Relaxed surfaces of Sc2ZnN (Cmcm)

Miller indices refer to the conventional cell with roughly a = 3.1 Å, b = 16.9 Å, c = 4.4 Å. A slab's termination, or an adsorbate's site, needn't be the most stable one. Unless it was free, the lattice is the bulk crystal's, which may come from another functional.

A (150) slab (10 N, 20 Sc and 10 Zn atoms), relaxed in PBEsol:
40
Lattice="4.4209 0 0 0 11.5449 0 0 0 25.0294" pbc="T T F"
Sc 1.105 0.587 7.74
Zn 1.105 4.577 7.693
Sc 3.316 2.842 7.829
N 3.316 0.731 7.864
N 1.105 9.985 7.88
Sc 3.316 10.126 8.015
Sc 1.105 7.789 8.074
Zn 3.316 5.778 8.374
Zn 1.105 2.651 9.761
Sc 3.316 0.806 10.119
Sc 1.105 10.044 10.093
N 1.105 7.833 10.193
N 3.316 10.164 10.167
Sc 1.105 5.616 10.331
Sc 3.316 7.976 10.292
Zn 3.316 3.72 10.613
Zn 1.105 0.578 12.069
Sc 1.105 7.883 12.387
Sc 3.316 10.206 12.408
N 1.105 5.683 12.526
N 3.316 8.003 12.503
Sc 1.105 3.48 12.622
Sc 3.316 5.804 12.642
Zn 3.316 1.563 12.961
Zn 1.105 9.966 14.417
Sc 1.105 5.71 14.738
Sc 3.316 8.07 14.698
N 3.316 5.853 14.836
Sc 1.105 1.336 14.911
N 1.105 3.522 14.863
Sc 3.316 3.642 14.937
Zn 3.316 11.035 15.269
Zn 1.105 7.908 16.656
Sc 1.105 3.56 17.015
Sc 3.316 5.897 16.955
N 3.316 3.701 17.149
N 1.105 1.411 17.165
Sc 1.105 10.844 17.2
Sc 3.316 1.554 17.29
Zn 3.316 9.109 17.336

A (041) slab (8 N, 16 Sc and 8 Zn atoms), relaxed in PBEsol:
32
Lattice="3.1445 0 0 -1.5723 12.2337 0 0 0 26.5737" pbc="T T F"
Sc 0 2.582 7.495
Sc 1.572 5.344 7.784
Zn 0 7.745 8.449
N 1.572 1.562 8.527
N 0 4.271 8.83
Zn 0 10.189 9.079
Sc 0 0.484 9.604
Sc 1.572 3.249 9.98
Sc 0 5.782 10.502
Sc 1.572 8.591 10.795
Zn 0 11.002 11.504
N 1.572 4.728 11.623
N 0 7.49 11.915
Zn 1.572 1.268 12.017
Sc 0 3.65 12.734
Sc 1.572 6.449 13.009
Sc 0 8.98 13.565
Sc 1.572 11.779 13.84
Zn 1.572 1.927 14.557
N 1.572 7.939 14.659
N 0 10.701 14.951
Zn 1.572 4.427 15.07
Sc 0 6.838 15.779
Sc 1.572 9.647 16.072
Sc 0 12.18 16.594
Sc 0 2.711 16.97
Zn 1.572 5.239 17.495
N 1.572 11.158 17.743
N 1.572 1.633 18.046
Zn 1.572 7.684 18.125
Sc 0 10.085 18.79
Sc 0 0.613 19.079

A (001) slab (6 N, 12 Sc and 6 Zn atoms), relaxed in PBEsol:
24
Lattice="3.1445 0 0 -1.5723 8.4549 0 0 0 25.9523" pbc="T T F"
Zn 0 7.8 7.445
Sc 0 1.867 7.529
N 1.572 3.387 7.455
Sc 0 4.853 7.482
N 0 5.053 9.624
Zn 1.572 0.681 9.674
Sc 1.572 3.526 9.687
Sc 1.572 6.596 9.658
Sc 0 1.817 11.894
N 1.572 3.366 11.883
Sc 0 4.894 11.865
Zn 0 7.77 11.859
Zn 1.572 0.684 14.094
Sc 1.572 3.561 14.088
N 0 5.089 14.069
Sc 1.572 6.637 14.058
Sc 0 1.859 16.294
N 1.572 3.401 16.328
Sc 0 4.929 16.265
Zn 0 7.774 16.278
Sc 1.572 6.588 18.423
Zn 1.572 0.655 18.507
Sc 1.572 3.602 18.47
N 0 5.068 18.498

A (131) slab (10 N, 20 Sc and 10 Zn atoms), relaxed in PBEsol:
40
Lattice="5.4252 0 0 -2.6913 9.2875 0 0 0 26.0023" pbc="T T F"
Sc 2.838 8.23 7.429
N 1.954 6.544 8.073
Sc 2.651 0.698 8.284
Zn 3.577 3.387 8.347
Sc 1.048 4.671 8.487
Zn -0.116 1.602 8.655
N -0.951 8.099 8.664
Sc -1.731 6.161 9.239
Sc 0.95 7.412 9.727
Zn 1.833 2.471 10.304
N 0.084 5.488 10.275
Sc -1.781 8.956 10.557
Zn 3.628 0.731 10.95
Sc -0.825 3.533 10.872
N 2.752 7.01 11.021
Sc 1.851 5.092 11.545
Sc -0.864 6.315 12.113
N 3.632 4.4 12.647
Zn -0.009 1.419 12.7
Sc 1.84 7.892 12.833
Sc 2.717 2.456 13.169
Zn -0.859 8.929 13.302
N 0.925 5.948 13.355
Sc -0.005 4.033 13.889
Sc 2.705 5.256 14.457
N 1.805 3.338 14.982
Zn 3.619 0.33 15.053
Sc -0.043 6.815 15.13
Sc 0.912 1.392 15.445
N -0.952 4.86 15.728
Zn 2.724 7.877 15.698
Sc 3.607 2.936 16.275
Sc 0.863 4.187 16.763
N 0.083 2.249 17.338
Zn -0.753 8.746 17.348
Sc 3.509 5.677 17.516
Sc 4.597 0.363 17.718
Zn 0.979 6.961 17.655
N 2.602 3.804 17.929
Sc 1.718 2.118 18.573

A (051) slab (16 N, 32 Sc and 16 Zn atoms), relaxed in PBEsol:
64
Lattice="3.1445 0 0 0 27.8308 0 0 0 26.7724" pbc="T T F"
Sc 1.572 3.741 7.518
Sc 0 6.497 7.493
Zn 1.572 8.913 7.926
N 0 2.83 8.649
N 1.572 5.568 8.668
Sc 0 19.4 8.866
Sc 1.572 22.17 8.851
Zn 0 24.63 9.245
Zn 0 27.134 9.599
Sc 1.572 1.88 9.836
Sc 0 4.661 9.915
N 1.572 18.498 10.004
N 0 21.221 10.011
Sc 1.572 7.218 10.183
Sc 0 10.009 10.167
Zn 1.572 12.483 10.564
Zn 1.572 14.993 10.951
Sc 0 17.536 11.182
Sc 1.572 20.328 11.268
N 0 6.303 11.402
N 1.572 9.082 11.379
Sc 0 22.899 11.51
Sc 1.572 25.73 11.481
Zn 0 0.378 11.912
Zn 0 2.916 12.153
Sc 1.572 5.352 12.619
Sc 0 8.163 12.6
N 1.572 21.991 12.731
N 0 24.758 12.714
Sc 0 13.575 12.818
Sc 1.572 10.748 12.852
Zn 1.572 16.043 13.289
Zn 1.572 18.551 13.484
Sc 1.572 23.846 13.92
N 1.572 12.602 14.042
Sc 0 21.019 13.954
N 0 9.835 14.059
Sc 1.572 1.411 14.153
Sc 0 26.431 14.172
Zn 0 3.847 14.619
Zn 0 6.385 14.861
Sc 1.572 8.864 15.292
Sc 0 11.695 15.262
N 0 0.46 15.37
N 1.572 25.512 15.393
Sc 1.572 14.266 15.505
Sc 0 17.058 15.59
Zn 1.572 19.601 15.821
Zn 1.572 22.111 16.208
Sc 0 24.585 16.605
Sc 1.572 27.376 16.589
N 0 13.372 16.761
N 1.572 16.096 16.768
Sc 0 2.102 16.858
Sc 1.572 4.883 16.936
Zn 0 7.46 17.174
Zn 0 9.963 17.527
Sc 1.572 12.424 17.922
Sc 0 15.194 17.906
N 1.572 1.195 18.104
N 0 3.933 18.124
Zn 1.572 25.681 18.846
Sc 0 0.266 19.279
Sc 1.572 3.022 19.255

A (031) slab (12 N, 24 Sc and 12 Zn atoms), relaxed in PBEsol:
48
Lattice="3.1445 0 0 0 21.4905 0 0 0 26.1726" pbc="T T F"
Sc 0 3.081 7.472
Sc 1.572 5.792 8.117
Zn 1.572 19.746 8.344
N 1.572 1.922 8.367
N 0 4.588 9.008
Zn 0 8.121 9.122
Sc 0 0.702 9.263
Sc 1.572 15.402 9.284
Sc 1.572 3.421 10.013
Sc 0 18.077 10.025
Zn 0 10.491 10.132
N 0 14.194 10.105
Sc 0 5.876 10.862
N 1.572 16.794 10.881
Sc 1.572 12.939 10.975
Zn 1.572 20.295 10.971
Sc 1.572 8.634 11.563
Zn 1.572 1.2 11.779
N 1.572 4.682 11.827
Sc 0 15.604 11.837
N 0 7.381 12.485
Zn 0 10.923 12.671
Sc 1.572 18.02 12.747
Sc 0 3.462 12.788
Sc 1.572 6.199 13.426
Sc 0 20.757 13.385
Zn 0 13.296 13.502
N 0 16.838 13.687
Sc 0 8.615 14.336
N 1.572 19.537 14.345
Zn 1.572 1.529 14.394
Sc 1.572 15.585 14.609
Zn 1.572 3.924 15.202
Sc 1.572 11.28 15.198
N 1.572 7.425 15.292
Sc 0 18.343 15.311
Zn 0 13.728 16.04
Sc 0 6.142 16.148
N 0 10.025 16.068
Sc 1.572 20.798 16.159
Sc 0 2.026 16.91
Sc 1.572 8.817 16.888
Zn 0 16.098 17.05
N 0 19.631 17.164
N 1.572 0.806 17.806
Zn 1.572 4.473 17.828
Sc 1.572 18.427 18.055
Sc 0 21.138 18.7

A (011) slab (10 N, 20 Sc and 10 Zn atoms), relaxed in PBEsol:
40
Lattice="3.1445 0 0 0 17.4781 0 0 0 25.2519" pbc="T T F"
Zn 0 7.155 7.621
Sc 0 14.912 8.003
Sc 0 4.36 8.196
N 1.572 13.456 8.175
N 1.572 2.928 8.531
Sc 0 12.01 8.578
Sc 0 1.473 8.957
Zn 0 9.154 9.226
Zn 1.572 16.588 9.63
Sc 1.572 6.67 9.854
N 0 5.146 10.192
Sc 1.572 13.805 10.395
Sc 1.572 3.685 10.645
N 0 12.31 10.714
Sc 1.572 10.824 11.085
Zn 1.572 0.939 11.385
Zn 0 8.356 11.732
Sc 0 16.004 12.066
Sc 0 5.569 12.413
N 1.572 14.498 12.463
N 1.572 4.099 12.789
Sc 0 13.028 12.839
Sc 0 2.592 13.185
Zn 0 10.24 13.52
Zn 1.572 0.179 13.867
Sc 1.572 7.773 14.166
N 0 6.286 14.538
Sc 1.572 14.911 14.607
Sc 1.572 4.792 14.857
N 0 13.451 15.06
Sc 1.572 11.926 15.398
Zn 1.572 2.008 15.622
Zn 0 9.443 16.026
Sc 0 17.123 16.295
Sc 0 6.586 16.674
N 1.572 15.668 16.721
N 1.572 5.14 17.077
Sc 0 14.236 17.056
Sc 0 3.684 17.248
Zn 0 11.441 17.631

A (130) slab (8 N, 16 Sc and 8 Zn atoms), relaxed in PBEsol with the first 13 atoms held:
32
Lattice="4.4209 0 0 0 9.6816 0 0 0 25.7295" pbc="T T F"
N 3.316 4.433 10.813
N 1.105 2.185 11.359
Sc 3.316 2.334 11.442
Sc 1.105 0.063 11.976
Zn 1.105 6.795 12.131
Zn 3.316 7.972 12.787
Sc 3.316 5.023 12.942
Sc 1.105 2.752 13.476
N 3.316 2.901 13.559
N 1.105 0.653 14.105
Sc 3.316 0.802 14.188
Sc 1.105 8.213 14.722
Zn 1.105 5.263 14.877
Sc 3.316 8.01 7.666
Sc 1.105 5.796 8.018
N 3.316 5.992 8.053
N 1.105 3.736 8.607
Sc 3.316 3.917 8.707
Sc 1.105 1.659 9.27
Zn 1.105 8.293 9.406
Zn 3.316 9.521 10.061
Sc 3.316 6.56 10.261
Sc 1.105 4.304 10.743
Zn 3.316 6.515 15.472
Sc 3.316 3.383 15.708
Sc 1.105 1.175 16.261
N 3.316 1.246 16.268
N 1.105 8.82 16.886
Sc 3.316 8.966 16.991
Zn 1.105 4.039 17.231
Sc 1.105 6.828 17.467
Zn 3.316 5.257 17.825

A (061) slab (10 N, 20 Sc and 10 Zn atoms), relaxed in PBEsol:
40
Lattice="3.1445 0 0 -1.5723 15.7285 0 0 0 27.2669" pbc="T T F"
Sc 0 5.29 7.5
Zn 1.572 7.728 7.727
Sc 1.572 2.547 7.753
N 1.572 4.462 8.75
N 0 1.733 8.958
Sc 0 9.006 9.869
Zn 1.572 11.502 10.041
Sc 0 3.662 10.066
Sc 1.572 6.232 10.121
Sc 1.572 0.883 10.216
Zn 1.572 14.03 10.194
N 1.572 8.187 11.156
N 0 5.421 11.413
Sc 0 12.782 12.187
Zn 0 2.111 12.443
Zn 1.572 15.288 12.413
Sc 0 7.376 12.452
Sc 1.572 9.969 12.48
Sc 1.572 4.578 12.706
N 1.572 11.926 13.502
N 0 9.164 13.765
Sc 1.572 0.784 14.561
Zn 0 3.251 14.824
Sc 0 11.122 14.787
Sc 1.572 13.715 14.815
Zn 0 5.802 14.854
Sc 1.572 8.308 15.08
N 1.572 15.669 15.853
N 0 12.903 16.111
Sc 1.572 4.479 17.051
Zn 0 7.061 17.073
Sc 0 14.859 17.145
Sc 0 1.7 17.201
Zn 0 9.589 17.226
Sc 1.572 12.085 17.398
N 0 3.629 18.309
N 1.572 0.9 18.517
Sc 1.572 2.815 19.514
Zn 0 13.362 19.54
Sc 0 0.072 19.767

A (111) slab (10 N, 20 Sc and 10 Zn atoms), relaxed in PBEsol:
40
Lattice="5.4252 0 0 0.9113 8.5514 0 0 0 27.3644" pbc="T T F"
Sc 4.601 5.435 7.493
Sc 1.64 7.405 7.924
Zn 4.271 8.202 8.202
N 3.732 3.997 8.567
N 0.82 5.641 8.743
Sc 2.806 2.257 9.371
Zn 5.289 0.97 9.532
Sc 5.456 3.879 9.775
Sc 2.71 5.223 9.937
Sc 5.423 6.882 10.399
Zn 2.747 8.069 10.406
N 1.84 3.494 10.948
N 4.512 5.139 11.294
Zn 3.575 0.602 11.922
Sc 0.919 1.761 12.013
Sc 3.615 3.437 12.288
Sc 0.9 4.76 12.535
Sc 3.577 6.464 12.813
Zn 0.896 7.599 12.982
N 5.413 3.06 13.545
N 2.704 4.723 13.819
Zn 1.796 0.185 14.383
Sc 4.54 1.319 14.552
Sc 1.791 3.023 14.829
Sc 4.501 4.346 15.076
Sc 1.772 6.022 15.351
Zn 4.542 7.182 15.443
N 3.604 2.644 16.07
N 0.852 4.29 16.417
Sc 2.693 0.901 16.965
Zn 6.28 8.266 16.958
Sc 5.406 2.561 17.428
Sc 2.661 3.904 17.589
Zn 2.828 6.813 17.832
Sc 5.311 5.526 17.994
N 1.871 2.143 18.621
N 4.384 3.786 18.798
Zn 4.757 8.133 19.162
Sc 1.052 0.379 19.44
Sc 3.515 2.349 19.871

A (192) slab (16 N, 32 Sc and 16 Zn atoms), relaxed in PBEsol:
64
Lattice="7.6874 0 0 -3.7986 11.7348 0 0 0 25.6121" pbc="T T F"
Sc 3.311 8.958 7.588
N -3.165 10.561 8.079
Sc 3.289 5.87 8.2
Sc 1.761 0.498 8.32
Zn 5.218 3.877 8.511
N 4.5 7.566 8.627
Zn 6.701 1.873 8.741
Sc 0.836 7.575 8.711
Sc -1.897 9.198 9.088
N 2.04 9.265 9.197
Zn 3.033 2.918 9.366
Sc 0.615 4.405 9.507
Zn 4.403 0.789 9.713
Sc 3.249 10.997 9.73
N 1.965 6.173 9.862
Sc -1.878 6.33 9.994
N -0.563 8.045 10.326
Sc 3.276 7.923 10.415
Zn 0.769 1.759 10.638
Sc 0.683 9.781 10.788
Sc 5.827 3.118 11.004
Zn -1.805 11.276 11.018
N -0.622 4.922 11.211
Sc 3.248 5.05 11.329
Sc 0.678 6.646 11.572
N 4.555 6.777 11.748
Zn 5.667 0.43 12.085
Sc 3.185 1.958 12.156
Sc -1.86 8.547 12.178
Zn 3.14 9.943 12.427
N 4.476 3.696 12.585
Sc 0.642 3.808 12.665
Sc 5.789 5.419 12.947
N 1.955 5.531 13.027
Zn -0.507 11.018 13.185
Sc 0.604 0.68 13.434
Sc 3.246 7.269 13.456
Zn 0.764 8.797 13.527
N 1.876 2.45 13.864
Sc 5.754 2.581 14.04
Sc 3.183 4.177 14.283
N -0.634 4.304 14.401
Sc 0.604 6.109 14.608
Zn 4.438 9.685 14.594
Sc 1.95 11.181 14.824
Zn -2.026 7.467 14.974
Sc 3.155 1.304 15.197
N 6.994 1.181 15.286
Sc 0.622 2.897 15.618
N 4.466 3.054 15.75
Zn 2.028 8.438 15.899
Sc -0.616 9.964 15.882
Sc 5.816 4.822 16.105
Zn 3.398 6.309 16.246
N 0.593 11.696 16.415
Sc 0.641 0.028 16.524
Sc 5.595 1.652 16.901
Zn -0.27 7.354 16.871
N 1.931 1.661 16.985
Zn 1.213 5.35 17.102
Sc 4.67 8.729 17.292
Sc 3.142 3.357 17.413
N -1.89 10.4 17.534
Sc 3.12 0.269 18.024

A (151) slab (12 N, 24 Sc and 12 Zn atoms), relaxed in PBEsol:
48
Lattice="5.4252 0 0 -0.8687 10.6077 0 0 0 26.2967" pbc="T T F"
Sc 3.454 9.413 7.474
Sc 2.045 5.634 7.636
N 2.889 7.492 7.703
Zn -0.062 1.494 8.163
Zn 0.708 10.214 8.284
Sc 4.609 6.661 8.507
Sc 2.728 2.632 8.648
N 3.609 4.711 8.558
N 0.976 5.968 9.452
Sc 0.023 3.996 9.577
Sc 1.88 7.961 9.571
Zn 3.633 0.139 9.895
Zn 4.553 8.909 10.217
Sc 2.748 5.062 10.504
N 1.836 3.069 10.567
Sc 0.934 1.055 10.741
Sc 0.012 6.435 11.511
N 4.556 4.427 11.579
Sc 3.632 2.439 11.7
Zn 0.887 9.2 12.078
Zn 2.7 7.337 12.269
Sc 0.917 3.521 12.501
N -0.018 1.535 12.64
Sc 3.59 10.137 12.728
Sc 3.657 4.888 13.568
N 2.71 2.883 13.657
Sc 1.774 0.897 13.796
Zn 4.548 7.689 14.028
Zn 0.935 5.826 14.219
Sc 4.484 1.978 14.597
N 2.692 10.598 14.718
Sc 1.811 8.591 14.786
Sc 1.758 3.363 15.556
N 0.855 1.348 15.73
Sc 4.499 9.963 15.793
Zn 2.695 6.116 16.079
Zn 4.483 4.278 16.402
Sc 2.668 0.422 16.72
Sc -0.058 7.065 16.726
N 0.847 9.057 16.845
Sc -0.036 1.785 17.648
N 3.639 10.315 17.739
Sc 2.639 8.364 17.79
Zn 1.115 4.811 18.013
Zn 2.753 2.924 18.134
N 4.359 7.533 18.594
Sc -0.222 9.391 18.661
Sc 3.794 5.613 18.823

A (081) slab (12 N, 24 Sc and 12 Zn atoms), relaxed in PBEsol:
48
Lattice="3.1445 0 0 -1.5723 19.6009 0 0 0 27.986" pbc="T T F"
Zn 0 2.329 7.525
Sc 0 19.473 7.593
Sc 1.572 16.776 8.165
N 1.572 18.796 8.929
Zn 0 6.294 9.402
Sc 1.572 3.831 9.511
N 0 16.112 9.459
Sc 0 1.116 10.08
Sc 0 18.158 10.331
Sc 1.572 15.415 10.807
N 0 3.184 10.885
Zn 0 12.854 11.084
Zn 0 10.316 11.237
Sc 1.572 7.809 11.386
N 1.572 0.46 11.46
Sc 0 5.083 12.012
Sc 1.572 2.515 12.269
N 0 7.155 12.758
Sc 1.572 19.378 12.844
Zn 0 16.9 12.876
Zn 0 14.369 13.147
Sc 1.572 11.859 13.207
N 1.572 4.447 13.374
Sc 0 9.097 13.829
Sc 1.572 6.516 14.157
N 0 11.166 14.612
Zn 1.572 1.244 14.839
Sc 0 3.753 14.779
Sc 1.572 15.836 15.142
Zn 0 18.313 15.11
N 1.572 8.458 15.229
Sc 0 13.097 15.717
Sc 1.572 10.529 15.974
N 0 15.152 16.526
Sc 0 7.804 16.6
Zn 1.572 5.296 16.749
Zn 1.572 2.759 16.902
N 1.572 12.428 17.101
Sc 0 0.198 17.179
Sc 0 17.056 17.655
Sc 1.572 14.497 17.906
Sc 0 11.781 18.475
N 0 19.102 18.527
Zn 1.572 9.319 18.584
N 1.572 16.417 19.057
Sc 1.572 18.437 19.821
Sc 0 15.74 20.393
Zn 1.572 13.283 20.461

A (281) slab (18 N, 36 Sc and 18 Zn atoms), relaxed in PBEsol:
72
Lattice="9.3843 0 0 -2.5848 10.3245 0 0 0 25.6463" pbc="T T F"
Sc 3.003 9.45 7.374
N 6.054 1.06 7.809
Sc 0.569 7.462 7.931
N 1.041 9.529 8.062
Sc 6.657 3.032 8.176
Zn 7.424 6.292 8.179
Zn 0.03 4.693 8.399
Sc 4.069 1.272 8.542
Sc -1.065 10.024 8.621
N 2.045 1.738 9.044
Zn 3.186 6.962 9.048
Zn 5.187 5.353 9.211
Sc 5.715 8.233 9.179
Sc 2.58 3.903 9.341
N 6.319 10.258 9.399
Sc -0.003 2.037 9.663
Sc 6.766 0.53 9.794
N 7.273 2.627 10.155
Zn -0.978 7.748 10.348
Sc 1.6 9.074 10.275
Zn 1.059 6.191 10.443
N 4.663 0.848 10.569
Sc 7.774 4.774 10.563
Sc 5.182 2.946 10.898
Sc 2.576 1.406 11.12
N 3.113 3.534 11.411
Sc 6.789 9.9 11.502
Zn 4.189 8.567 11.574
Sc 3.662 5.653 11.738
Zn 6.291 7.012 11.711
N 0.491 1.704 11.776
Sc 1.031 3.799 12.117
Sc 7.803 2.266 12.282
N -1.039 4.367 12.643
Sc 5.199 0.439 12.673
Zn 0.013 9.384 12.756
Zn 2.095 7.865 12.891
N 5.731 2.557 13.003
Sc -0.507 6.485 12.973
Sc 6.274 4.658 13.364
Sc 3.661 3.125 13.53
Sc 1.03 1.271 13.908
N 4.201 5.22 13.87
Zn 5.2 10.236 13.935
Sc 4.702 7.349 14.145
Zn -2.082 8.681 14.073
N 1.579 3.39 14.235
Sc 2.116 5.517 14.527
Sc -0.49 3.977 14.748
Sc 6.302 2.15 15.084
N 0.029 6.076 15.077
Zn 3.633 0.733 15.203
Zn 3.086 9.5 15.298
Sc 0.508 8.174 15.371
N 6.803 4.297 15.491
Sc 7.31 6.394 15.853
Sc 4.696 4.887 15.983
N 5.173 6.99 16.247
Sc 2.112 3.021 16.305
Zn 8.889 1.57 16.436
Sc 5.777 9.015 16.468
N 2.647 5.186 16.603
Zn -1.079 10.286 16.598
Sc 3.172 7.224 17.025
Sc 0.623 5.652 17.105
Zn 4.663 2.231 17.247
Zn 6.652 0.632 17.467
Sc 7.419 3.892 17.47
N 1.067 7.719 17.584
Sc 1.538 9.786 17.715
N -1.362 5.864 17.837
Sc -0.896 7.798 18.272

A (010) slab (4 N, 8 Sc and 4 Zn atoms), relaxed in PBEsol:
16
Lattice="3.1445 0 0 0 4.4209 0 0 0 30.4617" pbc="T T F"
Zn 0 1.105 7.481
Sc 1.572 3.316 8.628
N 0 3.316 10.145
Sc 0 1.105 10.331
Sc 1.572 3.316 11.68
N 1.572 1.105 11.852
Sc 0 1.105 13.402
Zn 1.572 3.316 14.557
Zn 1.572 1.105 15.905
Sc 0 3.316 17.06
N 1.572 3.316 18.61
Sc 1.572 1.105 18.782
Sc 0 3.316 20.13
N 0 1.105 20.316
Sc 1.572 1.105 21.833
Zn 0 3.316 22.981

A (191) slab (14 N, 28 Sc and 14 Zn atoms), relaxed in PBEsol:
56
Lattice="5.4252 0 0 -2.6486 14.2985 0 0 0 25.0846" pbc="T T F"
Sc 2.11 12.009 7.508
Sc 2.888 8.885 7.709
N -1.736 10.837 8.125
N -2.456 13.765 8.091
Zn -0.425 3.924 8.155
Sc 0.838 1.371 8.39
Zn 3.408 5.896 8.406
Sc -0.748 12.721 8.623
Sc 0.089 9.893 8.936
Sc 0.824 6.79 9.067
Zn 3.537 2.047 9.342
N 1.047 11.82 9.346
Zn 1.887 4.025 9.515
N 1.861 8.72 9.536
Sc 1.936 13.724 9.984
Sc 2.805 10.659 10.115
Sc 3.671 7.806 10.472
Sc -0.834 4.668 10.689
Zn 1.867 0.149 10.86
N -0.814 9.744 10.958
Zn 0.031 1.956 11.15
N 0.036 6.646 11.088
Sc 0.958 8.591 11.548
Sc 0.075 11.678 11.465
Sc 1.831 5.711 11.985
Sc 2.694 2.635 12.113
Zn 2.761 12.331 12.387
N 2.763 7.652 12.461
N 3.617 4.58 12.624
Zn 0.97 14.2 12.698
Sc -1.74 9.597 12.972
Sc -0.877 6.521 13.099
Sc -0.004 3.641 13.537
Sc 0.879 0.554 13.62
Zn 0.923 10.276 13.935
N 0.918 5.586 13.997
N 1.768 2.488 14.127
Zn -0.913 12.083 14.224
Sc 1.788 7.564 14.396
Sc 2.708 4.426 14.613
Sc 3.574 1.573 14.97
Sc 1.794 12.807 15.101
N 4.519 3.512 15.549
Zn -0.933 8.207 15.57
N 5.332 0.412 15.739
Zn 2.842 10.185 15.743
Sc 0.129 5.442 16.018
Sc 0.865 2.339 16.148
Sc -0.947 13.809 16.461
Zn 2.971 6.336 16.679
Sc 0.116 10.861 16.694
Zn 1.379 8.308 16.93
N 2.69 1.396 16.96
N 0.762 12.765 16.993
Sc 3.491 3.347 17.376
Sc 4.269 0.223 17.576
